Relaxed point defects in Ba2PrGaS5 (Ima2)

Each is one defect in a periodic cell, named by the atoms that it adds and removes. Nearby atoms may have rearranged, and its site needn't be the most stable one. Unless it was free, the lattice is the bulk crystal's, which may come from another functional.

Pr in place of one Ba atom (Ba15Ga8Pr9S40, charge +1), relaxed in r2SCAN:
72
Lattice="0 -8.2951 8.1716 0 8.2951 8.1716 -13.6472 0 0" pbc="T T T"
Ba -6.82 0.009 0.026
Ba -0.006 0.009 0.028
Ba -10.236 -1.302 2.767
Ba -3.414 1.331 2.776
S -5.419 -1.334 2.923
S -1.403 -1.337 2.921
S -12.213 1.372 2.929
S -8.263 1.367 2.93
S -10.236 4.033 4.028
S -3.412 -3.945 4.082
Ga -13.64 0.018 4.082
Ga -6.832 0.018 4.083
Pr -3.41 -1.359 5.447
S -12.126 -1.004 5.365
S -8.345 -1.008 5.364
S -5.327 1.059 5.356
S -1.499 1.056 5.356
Pr -10.24 1.415 5.398
Ba -3.41 -5.467 6.85
Ba -10.239 -2.829 6.846
Ba -3.412 2.848 6.859
Ba -10.239 5.451 6.883
S -5.427 -2.804 6.99
S -1.399 -2.806 6.99
S -12.196 2.782 7.023
S -8.276 2.778 7.025
S -5.442 5.509 7.005
S -1.386 5.508 7.008
S -12.193 -5.464 7.084
S -8.278 -5.468 7.082
S -10.237 -8.123 8.114
Ga -13.629 -4.1 8.191
Ga -6.844 -4.102 8.188
S -3.415 -0.202 8.163
Ba -6.814 -0.001 8.158
Ba -0.012 0 8.16
Ga -13.634 4.14 8.163
Ga -6.838 4.14 8.161
S -3.414 8.105 8.16
S -10.237 0.095 8.301
S -5.345 -5.169 9.449
S -1.479 -5.171 9.449
S -5.341 3.098 9.448
S -1.482 3.093 9.446
Pr -10.234 -5.515 9.515
S -12.119 -3.004 9.493
S -8.353 -3.005 9.49
Pr -3.414 -2.768 9.52
Pr -10.234 2.766 9.526
S -12.144 5.179 9.46
S -8.329 5.178 9.458
Pr -3.415 5.541 9.543
Pr -10.233 -1.298 10.863
Ba -3.416 1.308 10.946
S -12.143 1.212 11.045
S -8.331 1.205 11.044
S -5.373 -1.342 11.099
S -1.45 -1.343 11.097
Ga -13.642 -0.034 12.218
Ga -6.83 -0.034 12.221
Ba -0.01 4.148 12.249
Ba -6.819 -4.129 12.26
Ba -0.006 -4.128 12.257
S -3.412 -3.946 12.257
S -10.235 3.909 12.254
Ba -6.816 4.151 12.251
S -12.043 -1.159 13.308
S -8.429 -1.162 13.309
S -5.395 1.045 13.539
S -1.432 1.042 13.538
Pr -3.411 -1.392 13.611
Pr -10.24 1.366 13.6

Ga in place of one S atom (Ba16Ga9Pr8S39, charge +1), relaxed in r2SCAN:
72
Lattice="0 -8.2951 8.1716 0 8.2951 8.1716 -13.6472 0 0" pbc="T T T"
Ga -7.925 1.667 2.438
Ba -10.262 -1.277 2.727
Ba -3.499 1.302 2.803
S -1.382 -1.309 2.86
S -12.178 1.401 2.984
S -5.328 -1.401 3.086
S -9.338 3.204 3.745
Ga -0.009 0.043 4.045
Ga -6.774 0.228 4.026
Ba -13.636 -4.097 4.069
Ba -6.82 -4.106 4.105
S -3.317 -3.975 4.138
S -12.209 -1.071 5.348
S -8.367 -0.897 5.261
S -1.524 1.061 5.326
Pr -3.411 -1.389 5.469
S -5.245 0.931 5.544
Pr -10.349 1.26 5.623
S -12.267 2.974 6.747
Ba -10.246 -2.794 6.821
S -12.298 -5.463 6.903
S -8.297 -5.463 6.903
Ba -3.407 -5.498 6.887
Ba -3.399 2.849 6.9
Ba -10.19 5.45 6.853
S -1.444 5.52 7.017
S -1.408 -2.772 7.11
S -5.358 5.463 7.069
S -5.291 -2.946 7.201
S -8.298 2.783 7.163
Ga -13.636 4.176 8.118
Ga -6.917 -4.191 8.19
Ga -0.009 -4.176 8.206
S -3.359 -0.163 8.201
Ba -6.813 -0.038 8.176
Ba -0.053 0.073 8.16
S -10.37 0.232 8.241
Ga -6.824 4.133 8.227
S -3.475 8.116 8.182
Ba -0.038 8.263 8.16
Pr -10.356 -5.619 9.256
S -8.313 -2.895 9.3
S -1.432 3.077 9.41
S -12.106 5.166 9.403
S -1.558 -5.224 9.452
S -12.135 -3.212 9.537
Pr -3.312 -2.655 9.524
S -5.313 3.125 9.515
S -8.283 5.3 9.451
Pr -10.182 2.83 9.591
Pr -3.435 5.551 9.597
S -5.876 -5.524 9.679
Ba -10.244 -1.292 10.876
Ba -3.366 1.361 10.972
S -5.334 -1.254 11.067
S -1.401 -1.313 11.098
S -8.259 1.366 11.111
S -12.212 1.378 11.151
Ba -0.192 -4.153 12.242
S -3.407 -3.93 12.226
Ga -6.808 0.034 12.212
S -10.228 4.002 12.234
Ga -13.613 -0.007 12.265
Ba -6.562 -3.841 12.434
S -12.129 -1.193 13.433
S -8.308 -1.126 13.418
S -5.338 1.062 13.533
Pr -3.385 -1.342 13.645
S -1.481 0.991 13.575
Pr -10.278 1.384 13.556
Ba -6.851 -0.109 16.176
S -10.342 0.114 16.215

Ga in place of one S atom (Ba16Ga9Pr8S39, charge +3), relaxed in r2SCAN:
72
Lattice="0 -8.2951 8.1716 0 8.2951 8.1716 -13.6472 0 0" pbc="T T T"
Ga -7.558 1.513 2.648
Ba -10.291 -1.29 2.811
Ba -3.483 1.269 2.767
S -1.401 -1.313 2.882
S -12.203 1.444 2.984
S -5.248 -1.598 3.118
S -9.102 2.793 3.598
Ga -0.025 0.064 4.04
Ba -0.007 -4.103 4.075
S -3.266 -4.008 4.134
Ga -6.727 -0.238 4.059
Ba -0.275 4.127 4.074
S -8.399 -0.946 5.341
S -5.388 1.031 5.337
S -1.549 1.073 5.312
Pr -3.372 -1.409 5.446
S -12.24 -1.042 5.37
Pr -10.426 1.254 5.689
S -12.246 3.072 6.704
Ba -10.299 -2.772 6.846
Ba -3.461 2.823 6.833
Ba -3.427 -5.493 6.875
S -8.343 -5.4 6.941
S -12.312 -5.502 6.959
S -1.472 5.518 6.996
Ba -10.195 5.565 6.977
S -1.402 -2.746 7.109
S -8.37 2.88 7.103
S -5.352 5.427 7.058
S -5.321 -2.951 7.264
S -3.429 -0.143 8.122
Ga -13.639 4.206 8.1
Ga -0.045 -4.179 8.212
Ga -6.988 -4.123 8.215
Ba -6.818 0.031 8.181
Ba -0.095 0.131 8.158
Ga -6.851 4.137 8.239
S -3.483 8.082 8.182
Ba -0.105 8.273 8.192
S -10.053 -8.067 8.253
S -10.399 0.247 8.257
Pr -10.432 -5.524 9.249
S -1.438 3.06 9.349
S -1.603 -5.209 9.443
S -8.409 -2.948 9.422
S -12.147 5.212 9.427
Pr -3.281 -2.601 9.516
S -5.338 3.061 9.467
S -8.264 5.301 9.52
Pr -3.359 5.47 9.538
S -5.959 -5.624 9.628
S -12.169 -3.22 9.563
Pr -10.206 2.866 9.6
Ba -10.331 -1.204 10.895
S -5.346 -1.219 11.026
Ba -3.359 1.373 10.958
S -1.357 -1.278 11.088
S -8.296 1.365 11.102
S -12.225 1.424 11.172
S -3.462 -3.911 12.169
Ga -6.827 0.035 12.19
Ga -13.613 0.041 12.31
S -10.241 4.013 12.259
Ba -6.815 4.061 12.292
Ba -6.577 -3.745 12.418
S -8.331 -1.133 13.394
S -5.364 1.076 13.514
Pr -3.39 -1.333 13.621
S -12.099 -1.042 13.557
S -1.513 0.995 13.596
Pr -10.263 1.446 13.559
Ba -6.765 -0.208 16.102

Ga in place of one S atom (Ba16Ga9Pr8S39, charge +5), loosely relaxed in r2SCAN:
72
Lattice="0 -8.2951 8.1716 0 8.2951 8.1716 -13.6472 0 0" pbc="T T T"
Ba -0.24 0.049 0.102
Ba -6.662 0.126 0.361
S -12.246 1.245 2.816
S -8.417 1.2 2.84
Ba -3.428 1.317 2.843
Ba -10.357 -1.359 2.902
S -5.386 -1.276 2.987
S -1.464 -1.349 3.001
Ba -6.926 3.773 3.994
Ba -0.115 -4.105 4.124
S -3.519 -3.973 4.134
Ba -6.872 -3.85 4.065
Ga -6.901 -0.006 4.105
Ga -0.03 0.009 4.122
S -10.293 3.964 4.139
Ba -0.081 4.033 4.08
S -8.386 -1.072 5.373
S -12.205 -1.011 5.441
S -1.538 1.043 5.404
S -5.445 1.109 5.373
Pr -3.474 -1.405 5.526
Pr -10.33 1.322 5.501
Ba -10.341 5.389 6.766
Ba -3.481 -5.46 6.894
Ba -10.299 -2.8 6.934
Ba -3.445 2.793 6.881
S -5.451 5.44 6.938
S -5.528 -2.884 7.018
S -12.289 2.783 7.018
S -1.459 -2.833 7.059
S -8.349 2.824 7.052
S -1.411 5.441 7.062
S -12.147 -5.6 7.243
S -8.452 -5.685 7.264
Ba -6.923 -0.033 8.048
Ga -6.934 -4.211 8.215
Ga -0.026 -4.175 8.216
Ba -0.061 -0.017 8.219
S -10.265 0.223 8.212
Ga -0.019 4.102 8.227
Ga -7.011 4.163 8.235
S -3.449 8.074 8.162
S -3.58 -0.259 8.293
S -8.399 5.506 9.3
Pr -10.408 2.832 9.423
S -5.37 3.279 9.432
S -12.183 5.302 9.362
S -5.38 -5.244 9.466
S -1.552 -5.219 9.461
S -8.36 -3.066 9.51
S -12.233 -3.049 9.512
S -1.547 3.109 9.503
Pr -3.407 -2.826 9.575
Pr -3.375 5.544 9.647
Pr -10.324 -5.307 9.714
Ba -10.322 -1.254 10.945
Ba -3.47 1.347 10.972
S -12.253 1.428 11.072
S -8.34 1.705 11.095
S -1.367 -1.318 11.196
S -5.618 -1.464 11.38
Ga -6.974 0.352 12.014
S -10.346 4.101 12.225
S -3.458 -3.887 12.262
Ga -13.598 0.09 12.318
S -1.488 1.15 13.543
Pr -10.34 1.71 13.451
Pr -3.011 -1.384 13.64
S -8.363 -0.899 13.555
Ga -6.198 -1.428 13.651
S -12.021 -0.74 13.704
S -5.432 0.805 13.687

Ga in place of one S atom (Ba16Ga9Pr8S39, charge -1), relaxed in r2SCAN:
72
Lattice="0 -8.2951 8.1716 0 8.2951 8.1716 -13.6472 0 0" pbc="T T T"
Ba -10.278 -1.291 2.75
Ba -3.497 1.31 2.811
S -1.442 -1.325 2.905
S -12.324 1.382 2.899
Ga -8.432 1.6 2.879
S -5.429 -1.26 2.99
S -9.66 3.554 3.948
Ba -13.631 -4.108 4.055
Ba -6.861 -4.016 4.108
S -3.377 -3.947 4.095
Ga -0.037 0.035 4.058
Ba -0.141 4.094 4.088
Ga -6.894 0.287 4.192
S -12.218 -1.102 5.323
S -8.296 -1.139 5.368
S -1.526 1.062 5.369
Pr -3.421 -1.375 5.475
Pr -10.249 1.222 5.472
S -5.224 0.948 5.571
Ba -3.391 -5.453 6.848
Ba -10.159 5.379 6.799
S -12.297 -5.49 6.909
S -8.229 -5.459 6.919
Ba -10.275 -2.842 6.866
S -12.227 2.86 6.876
Ba -3.401 2.862 6.925
S -5.354 -2.819 7.001
S -5.422 5.475 7.013
S -1.442 5.509 7.022
S -1.403 -2.798 7.068
S -8.277 2.701 7.181
S -10.263 -8.164 8.064
Ga -13.635 4.147 8.115
Ba -6.846 -8.245 8.166
Ga -6.835 -4.154 8.153
Ga -0.002 -4.189 8.198
S -3.343 -0.192 8.222
Ba -6.836 -0.09 8.176
Ba -0.011 0.029 8.165
S -10.323 0.166 8.221
Ga -6.833 4.122 8.194
S -3.449 8.118 8.177
Ba -0.011 8.263 8.179
S -8.262 -2.944 9.333
Pr -10.326 -5.59 9.36
S -1.534 -5.237 9.44
S -5.268 -5.123 9.415
S -1.447 3.085 9.436
S -12.121 5.186 9.38
S -8.327 5.25 9.42
S -12.179 -3.155 9.528
Pr -3.381 -2.758 9.493
Pr -10.219 2.766 9.539
S -5.312 3.16 9.517
Pr -3.494 5.586 9.59
Ba -10.211 -1.343 10.902
Ba -3.38 1.337 10.963
S -1.438 -1.369 11.129
S -5.34 -1.272 11.081
S -12.222 1.319 11.138
S -8.251 1.362 11.116
Ba -6.623 -3.997 12.2
Ga -6.805 0.032 12.238
S -10.262 3.948 12.228
S -3.389 -3.957 12.268
Ga -13.631 -0.06 12.262
S -12.127 -1.194 13.465
S -8.3 -1.077 13.473
Pr -3.405 -1.37 13.644
S -5.313 1.039 13.551
S -1.48 0.986 13.559
Pr -10.244 1.367 13.578

Ga in place of one S atom (Ba16Ga9Pr8S39, charge -3), relaxed in r2SCAN:
72
Lattice="0 -8.2951 8.1716 0 8.2951 8.1716 -13.6472 0 0" pbc="T T T"
Ba -10.235 -1.446 2.679
Ba -3.412 1.387 2.802
S -5.336 -1.295 2.931
S -1.493 -1.302 2.93
S -12.271 1.312 2.852
S -8.206 1.319 2.863
S -3.42 -3.924 4.036
Ga -6.818 -0.005 4.076
Ga -0.009 -0.009 4.074
S -10.247 3.918 4.092
Pr -10.24 1.224 5.22
S -12.184 -1.153 5.28
S -8.285 -1.171 5.268
Pr -3.411 -1.376 5.382
S -5.347 1.074 5.377
S -1.48 1.076 5.372
Ba -3.411 2.954 6.822
Ba -3.411 -5.41 6.876
Ba -10.238 -2.85 6.866
S -1.421 -2.833 6.943
Ba -10.238 5.21 6.863
S -5.397 -2.825 6.968
S -5.186 5.78 7.047
S -1.645 5.771 7.049
S -8.259 -5.526 7.136
S -12.212 -5.534 7.157
S -11.808 2.029 7.446
S -8.66 2.036 7.432
Ga -13.491 4.03 7.601
Ga -6.975 4.027 7.61
S -3.414 -0.212 8.127
Ga -10.233 0.294 8.11
S -3.412 -8.215 8.246
S -10.231 -8.128 8.164
Ga -13.641 -4.113 8.179
Ga -6.835 -4.119 8.18
Ba -6.647 -0.075 8.215
Ba -0.184 -0.08 8.213
Ba -13.633 8.21 8.205
Ba -6.834 8.225 8.203
S -5.387 3.144 9.256
S -1.436 3.139 9.256
Pr -3.418 5.603 9.342
S -12.151 -3.021 9.445
S -12.193 5.148 9.351
S -8.28 5.14 9.354
Pr -10.237 -5.541 9.545
S -5.311 -5.066 9.506
S -1.523 -5.046 9.51
S -8.323 -3.032 9.452
Pr -3.423 -2.731 9.575
Pr -10.235 2.905 9.731
Ba -3.413 1.47 10.854
Ba -10.234 -1.317 11.048
S -5.408 -1.225 11.071
S -1.417 -1.234 11.066
S -12.16 1.341 11.273
S -8.317 1.34 11.275
Ba -6.782 4.172 12.088
Ba -0.048 4.171 12.077
S -3.418 -3.87 12.249
Ba -6.756 -3.997 12.326
Ba -0.062 -3.998 12.317
Ga -13.633 0.017 12.33
Ga -6.845 0.019 12.335
S -10.25 3.968 12.403
S -5.367 1.199 13.506
S -1.462 1.193 13.509
S -12.18 -1.136 13.592
S -8.293 -1.141 13.593
Pr -3.412 -1.181 13.658
Pr -10.245 1.363 13.671

Ga in place of one S atom (Ba16Ga9Pr8S39, charge +2, atomic moments summing to 0.5 μB), relaxed in r2SCAN:
72
Lattice="0 -8.2951 8.1716 0 8.2951 8.1716 -13.6472 0 0" pbc="T T T"
Ga -7.778 1.631 2.521
Ba -10.282 -1.296 2.763
Ba -3.48 1.292 2.78
S -1.384 -1.31 2.86
S -12.179 1.414 2.996
S -5.3 -1.478 3.078
S -9.213 3.036 3.685
Ga -6.758 0.009 4.011
Ga -0.014 0.045 4.046
Ba -6.81 -4.168 4.109
Ba -13.644 -4.102 4.073
S -3.299 -3.981 4.129
S -8.385 -0.908 5.283
S -1.537 1.061 5.318
S -12.222 -1.068 5.36
S -5.308 0.979 5.435
Pr -3.403 -1.392 5.456
Pr -10.393 1.255 5.656
S -12.264 3.022 6.713
Ba -10.259 -2.789 6.836
S -12.297 -5.478 6.93
Ba -3.404 -5.492 6.877
Ba -3.426 2.843 6.865
Ba -10.192 5.497 6.907
S -8.316 -5.464 6.952
S -1.458 5.524 7.019
S -1.402 -2.753 7.108
S -5.353 5.455 7.067
S -5.302 -2.953 7.209
S -8.331 2.818 7.153
S -10.271 -8.154 8.11
Ga -13.637 4.184 8.108
Ga -6.941 -4.157 8.198
Ga -0.018 -4.169 8.206
S -3.403 -0.15 8.158
Ba -6.807 -0.004 8.176
Ba -0.078 0.107 8.154
S -10.393 0.24 8.247
Ga -6.833 4.139 8.231
S -3.479 8.108 8.18
Ba -0.05 8.263 8.166
Pr -10.373 -5.614 9.252
S -8.332 -2.886 9.34
S -1.572 -5.209 9.445
S -1.435 3.063 9.38
S -12.12 5.168 9.416
Pr -3.298 -2.629 9.515
S -5.319 3.102 9.491
S -8.27 5.31 9.479
S -12.121 -3.247 9.552
Pr -10.184 2.843 9.602
Pr -3.39 5.515 9.561
S -5.907 -5.538 9.682
Ba -10.277 -1.25 10.877
Ba -3.363 1.371 10.964
S -1.373 -1.286 11.066
S -5.324 -1.226 11.055
S -8.268 1.365 11.107
S -12.21 1.404 11.166
Ba -0.226 -4.148 12.24
S -3.416 -3.91 12.203
Ga -6.811 0.038 12.208
Ga -13.609 0.012 12.275
S -10.217 4.005 12.253
Ba -6.547 -3.775 12.425
S -8.316 -1.127 13.41
S -12.12 -1.142 13.472
S -5.349 1.077 13.53
Pr -3.385 -1.329 13.637
S -1.489 0.993 13.576
Pr -10.272 1.403 13.557
Ba -6.814 -0.152 16.154

Ga in place of one S atom (Ba16Ga9Pr8S39, charge +4, atomic moments summing to 0.6 μB), loosely relaxed in r2SCAN:
72
Lattice="0 -8.2951 8.1716 0 8.2951 8.1716 -13.6472 0 0" pbc="T T T"
Ba -0.11 -0.051 0.113
Ba -6.653 0.038 0.14
S -8.45 1.091 2.707
S -12.314 1.201 2.724
Ba -3.421 1.306 2.815
Ba -10.379 -1.375 2.933
S -5.436 -1.31 2.932
S -1.49 -1.372 3.104
Ba -7.14 3.669 3.861
Ga -6.925 -0.03 4.046
Ba -0.127 -4.135 4.113
Ba -6.909 -3.92 4.108
Ga -0.049 0.052 4.142
S -10.366 3.906 4.136
Ba -13.596 4.071 4.079
S -3.575 -4.002 4.17
S -5.434 1.117 5.27
S -1.514 1.229 5.348
S -8.381 -1.065 5.378
Pr -3.436 -1.398 5.512
S -12.194 -0.907 5.489
Pr -10.294 1.323 5.587
S -1.245 5.303 6.833
Ba -10.279 5.397 6.771
Ba -3.474 -5.449 6.921
S -1.394 -2.853 6.94
Ba -10.331 -2.793 6.942
S -8.252 2.925 6.942
Ba -3.521 2.874 6.894
S -5.524 -2.83 7.078
S -12.204 2.744 7.141
S -8.423 -5.699 7.163
S -12.206 -5.606 7.329
S -5.296 5.607 7.358
Ba -6.869 0.139 8.017
Ga -6.951 -4.23 8.192
S -3.421 -0.184 8.161
Ba -0.07 -0.006 8.232
Ga -13.641 4.094 8.244
Ga -0.072 -4.109 8.292
S -10.127 0.244 8.253
Ga -6.909 4.197 8.252
S -3.241 8.12 8.285
S -5.408 -5.283 9.438
S -8.45 5.339 9.397
S -12.196 5.363 9.353
S -8.47 -3.215 9.479
S -12.217 -2.982 9.523
Pr -10.331 2.849 9.514
S -5.436 3.106 9.519
S -1.571 3.152 9.5
S -1.681 -4.949 9.614
Pr -3.638 -2.646 9.589
Pr -10.384 -5.368 9.675
Pr -3.459 5.478 9.736
S -5.872 -1.121 10.718
Ba -10.191 -1.236 10.989
Ba -3.487 1.284 10.976
S -12.263 1.38 11.033
S -1.426 -1.339 11.254
S -8.391 1.684 11.309
Ga -6.98 0.224 12.149
Ga -13.605 0.067 12.3
S -10.475 4.102 12.29
S -4.023 -3.457 12.417
Ga -5.873 -2.03 13.277
Pr -10.367 1.659 13.479
S -8.289 -0.97 13.619
S -5.241 0.576 13.6
S -1.393 1.242 13.566
S -12.029 -0.785 13.682
Pr -2.88 -1.213 13.868

Ga in place of one S atom (Ba16Ga9Pr8S39, charge -2, atomic moments summing to 0.5 μB), loosely relaxed in r2SCAN:
72
Lattice="0 -8.2951 8.1716 0 8.2951 8.1716 -13.6472 0 0" pbc="T T T"
Ba -10.235 -1.393 2.707
Ba -3.411 1.38 2.809
S -5.368 -1.301 2.938
S -1.458 -1.305 2.936
S -12.274 1.337 2.862
S -8.208 1.336 2.869
S -3.417 -3.925 4
Ga -6.827 0.004 4.093
Ga 0.001 0.002 4.092
S -10.246 3.905 4.116
Pr -10.238 1.281 5.224
S -12.145 -1.093 5.326
S -8.324 -1.106 5.321
Pr -3.411 -1.383 5.375
S -5.346 1.076 5.38
S -1.481 1.074 5.379
Ba -3.41 2.968 6.806
Ba -3.41 -5.399 6.872
Ba -10.239 -2.891 6.866
S -1.409 -2.83 6.937
Ba -10.238 5.268 6.886
S -5.411 -2.824 6.959
S -5.204 5.77 7.044
S -1.626 5.761 7.048
S -12.206 -5.545 7.132
S -8.269 -5.539 7.115
S -11.818 2.027 7.477
S -8.65 2.042 7.464
Ga -13.496 4.041 7.605
Ga -6.972 4.043 7.616
S -3.413 -0.214 8.121
S -3.413 -8.218 8.236
S -10.234 -8.137 8.15
Ga -13.642 -4.13 8.164
Ga -6.834 -4.136 8.165
Ba -6.606 -0.064 8.229
Ba -0.222 -0.071 8.231
Ga -10.233 0.262 8.152
Ba -6.816 8.244 8.209
Ba -0.002 8.222 8.214
S -1.436 3.144 9.249
S -5.386 3.152 9.251
Pr -3.418 5.617 9.34
S -8.323 -3.062 9.449
S -12.152 -3.05 9.442
S -12.175 5.142 9.373
S -8.301 5.134 9.381
Pr -10.236 -5.561 9.523
S -5.316 -5.084 9.495
S -1.519 -5.06 9.5
Pr -3.423 -2.745 9.559
Pr -10.237 2.955 9.747
Ba -3.413 1.468 10.851
Ba -10.234 -1.385 11.075
S -5.402 -1.219 11.066
S -1.423 -1.23 11.062
S -12.146 1.281 11.206
S -8.333 1.282 11.208
Ba -6.747 4.142 12.072
Ba -0.081 4.14 12.06
S -3.418 -3.861 12.234
Ba -6.723 -3.989 12.322
Ba -0.094 -3.991 12.313
Ga -13.638 0.018 12.322
Ga -6.84 0.021 12.327
S -10.248 3.968 12.386
S -5.369 1.214 13.496
S -1.46 1.207 13.5
S -12.193 -1.134 13.597
S -8.281 -1.135 13.599
Pr -3.411 -1.192 13.661
Pr -10.246 1.344 13.66

Ga in place of one Ba atom (Ba15Ga9Pr8S40, charge +1), loosely relaxed in r2SCAN:
72
Lattice="0 -8.2951 8.1716 0 8.2951 8.1716 -13.6472 0 0" pbc="T T T"
Ba -0.047 0.021 0.149
Ba -10.198 -1.324 2.771
S -8.234 1.271 2.83
Ba -3.485 1.36 2.787
S -1.472 -1.284 2.944
S -12.219 1.287 2.914
S -5.436 -1.345 3.05
Ba -6.802 -4.178 4.126
Ba -0.019 -3.966 4.12
Ga -0.013 0.005 4.115
S -10.21 3.838 4.063
S -3.39 -3.957 4.15
Ga -6.874 0.034 4.16
Pr -10.257 1.447 5.339
S -12.155 -1.021 5.409
S -5.366 1.112 5.395
S -1.512 1.096 5.352
Pr -3.486 -1.332 5.483
S -8.405 -0.908 5.484
S -1.022 5.547 6.72
Ba -3.404 2.89 6.845
Ba -10.33 5.474 6.758
Ba -3.379 -5.51 6.863
Ba -10.241 -2.875 6.859
S -12.203 -5.474 7.026
S -5.491 -2.777 7.028
S -1.431 -2.758 7.034
S -8.29 -5.476 7.129
S -8.34 2.698 7.139
S -5.353 5.44 7.061
S -12.128 2.684 7.164
Ga -0.013 -4.15 8.092
Ba -0.116 0.072 8.145
Ba -6.835 8.237 8.134
S -3.444 -0.152 8.163
Ga -6.838 4.09 8.179
Ga -13.589 4.168 8.15
S -3.402 8.032 8.207
Ga -6.935 -4.045 8.252
Ba -6.799 0.027 8.288
S -10.437 -0.075 8.724
S -1.483 -5.195 9.42
S -1.564 3.263 9.39
S -8.309 5.258 9.374
Pr -10.233 -5.619 9.471
S -5.382 -5.083 9.48
S -12.063 -3.259 9.538
Pr -3.425 -2.74 9.528
S -5.328 3.066 9.483
S -12.133 5.234 9.464
S -8.531 -3.014 9.62
Pr -10.233 2.797 9.64
Pr -3.536 5.527 9.654
Ga -10.67 -1.586 10.323
S -1.33 -1.323 10.938
Ba -3.324 1.318 10.978
S -5.384 -1.322 11.062
S -8.192 1.405 11.17
S -12.349 1.743 11.234
Ga -13.513 0.01 12.048
Ba -0.006 -4.214 12.184
S -3.375 -3.918 12.237
Ba -6.888 -4.049 12.269
Ga -6.813 -0.02 12.264
S -10.125 4.017 12.27
S -11.579 -1.246 12.455
Pr -10.171 1.314 13.414
S -5.254 1.007 13.529
S -8.231 -1.084 13.585
S -1.315 0.801 13.599
Pr -3.334 -1.415 13.651
S -10.404 0.133 16.154

Ga in place of one Pr atom (Ba16Ga9Pr7S40, charge -2), relaxed in r2SCAN:
72
Lattice="0 -8.2951 8.1716 0 8.2951 8.1716 -13.6472 0 0" pbc="T T T"
S -12.423 1.308 2.688
S -8.049 1.306 2.691
Ba -3.414 1.333 2.778
Ba -10.233 -1.089 2.939
S -5.327 -1.326 2.966
S -1.495 -1.331 2.964
Ba -13.632 -4.099 4.094
Ba -6.834 -4.101 4.094
S -3.416 -3.963 4.123
Ga -13.633 0.006 4.069
Ga -6.837 0.005 4.072
Ba -13.559 4.076 4.102
Ba -6.91 4.076 4.104
S -12.335 -1.289 5.321
S -8.132 -1.294 5.324
Pr -3.409 -1.374 5.439
S -5.349 1.081 5.366
S -1.475 1.077 5.364
Ga -10.233 1.165 5.892
Ba -10.237 -2.825 6.847
Ba -3.411 -5.446 6.877
Ba -3.409 2.843 6.876
Ba -10.238 5.419 6.854
S -12.273 -5.467 6.971
S -8.197 -5.469 6.973
S -5.405 5.48 7.039
S -1.422 5.481 7.045
S -5.339 -2.772 7.075
S -1.483 -2.775 7.072
S -12.206 2.833 7.091
S -8.27 2.829 7.092
Ba -13.622 0.01 8.136
Ba -6.847 0.012 8.137
S -10.235 -8.071 8.156
Ga -6.804 -4.134 8.159
Ga -0.019 -4.135 8.16
S -3.41 -0.15 8.181
S -10.235 0.164 8.233
Ga -13.608 4.171 8.236
Ga -6.863 4.172 8.231
S -3.414 8.113 8.172
Ba -13.631 8.272 8.155
Ba -6.84 8.271 8.154
S -12.163 -3.08 9.421
S -8.308 -3.079 9.42
S -5.285 -5.131 9.458
S -1.539 -5.133 9.456
Pr -3.414 -2.75 9.535
Pr -10.232 2.821 9.547
S -5.319 3.138 9.484
S -1.505 3.141 9.493
S -12.129 5.291 9.496
S -8.34 5.29 9.496
Pr -10.231 -5.504 9.644
Pr -3.411 5.545 9.551
Ba -10.234 -1.32 10.96
Ba -3.414 1.32 10.955
S -5.409 -1.351 11.119
S -1.413 -1.355 11.119
S -12.231 1.356 11.108
S -8.243 1.355 11.113
S -10.234 -4.226 12.175
S -3.41 -3.949 12.28
Ga -6.825 0.005 12.258
Ga 0.001 0.006 12.255
S -10.236 3.942 12.253
S -12.142 -1.029 13.542
S -8.328 -1.032 13.543
S -5.309 1.029 13.54
S -1.517 1.027 13.539
Pr -3.409 -1.403 13.638
Pr -10.238 1.402 13.65

Ga in place of one Pr atom (Ba16Ga9Pr7S40, charge -1, atomic moments summing to 0.7 μB), loosely relaxed in r2SCAN:
72
Lattice="0 -8.2951 8.1716 0 8.2951 8.1716 -13.6472 0 0" pbc="T T T"
S -12.455 1.304 2.608
S -8.016 1.3 2.609
Ba -3.415 1.317 2.769
Ba -10.234 -1.069 2.888
S -5.345 -1.356 3.017
S -1.475 -1.358 3.01
Ba -13.631 -4.086 4.115
Ba -6.835 -4.087 4.117
S -3.413 -3.976 4.113
Ga -13.637 0.05 4.052
Ga -6.832 0.051 4.056
S -10.233 3.848 4.075
Ba -13.6 4.061 4.088
Ba -6.869 4.061 4.086
Pr -3.41 -1.373 5.43
S -12.209 -1.044 5.365
S -8.26 -1.046 5.368
S -5.35 1.124 5.354
S -1.476 1.118 5.352
Ga -10.235 1.236 6.143
Ba -10.236 -2.825 6.835
Ba -3.411 -5.444 6.86
Ba -3.408 2.852 6.873
Ba -10.238 5.41 6.855
S -12.267 -5.458 6.954
S -8.203 -5.46 6.955
S -5.39 -2.759 7.03
S -1.433 -2.76 7.03
S -5.411 5.449 7.032
S -1.415 5.45 7.038
S -12.174 2.804 7.107
S -8.303 2.799 7.116
S -10.235 -8.086 8.119
Ga -6.81 -4.137 8.161
Ga -0.013 -4.137 8.162
S -3.411 -0.149 8.162
Ba -6.787 0.034 8.154
Ba -0.035 0.035 8.154
S -10.239 0.175 8.233
Ga -13.612 4.159 8.243
Ga -6.859 4.161 8.24
S -3.415 8.087 8.175
S -5.266 -5.11 9.442
S -1.558 -5.112 9.441
S -12.14 -3.111 9.435
S -8.332 -3.11 9.434
Pr -3.414 -2.741 9.531
S -5.332 3.112 9.49
S -1.49 3.111 9.496
S -12.127 5.276 9.497
S -8.341 5.277 9.496
Pr -10.231 -5.556 9.616
Pr -10.233 2.862 9.61
Pr -3.41 5.535 9.568
Ba -10.234 -1.367 10.99
Ba -3.413 1.306 10.969
S -5.415 -1.351 11.099
S -1.406 -1.355 11.099
S -12.211 1.347 11.116
S -8.262 1.344 11.117
Ga -13.645 -0.003 12.249
S -3.409 -3.945 12.271
Ga -6.827 -0.003 12.25
S -10.235 3.989 12.267
S -12.147 -1.076 13.515
S -8.324 -1.078 13.517
S -5.312 1.018 13.535
S -1.512 1.016 13.536
Pr -3.408 -1.411 13.628
Pr -10.238 1.388 13.637
Ba -13.643 -0.047 16.287
Ba -6.829 -0.049 16.286
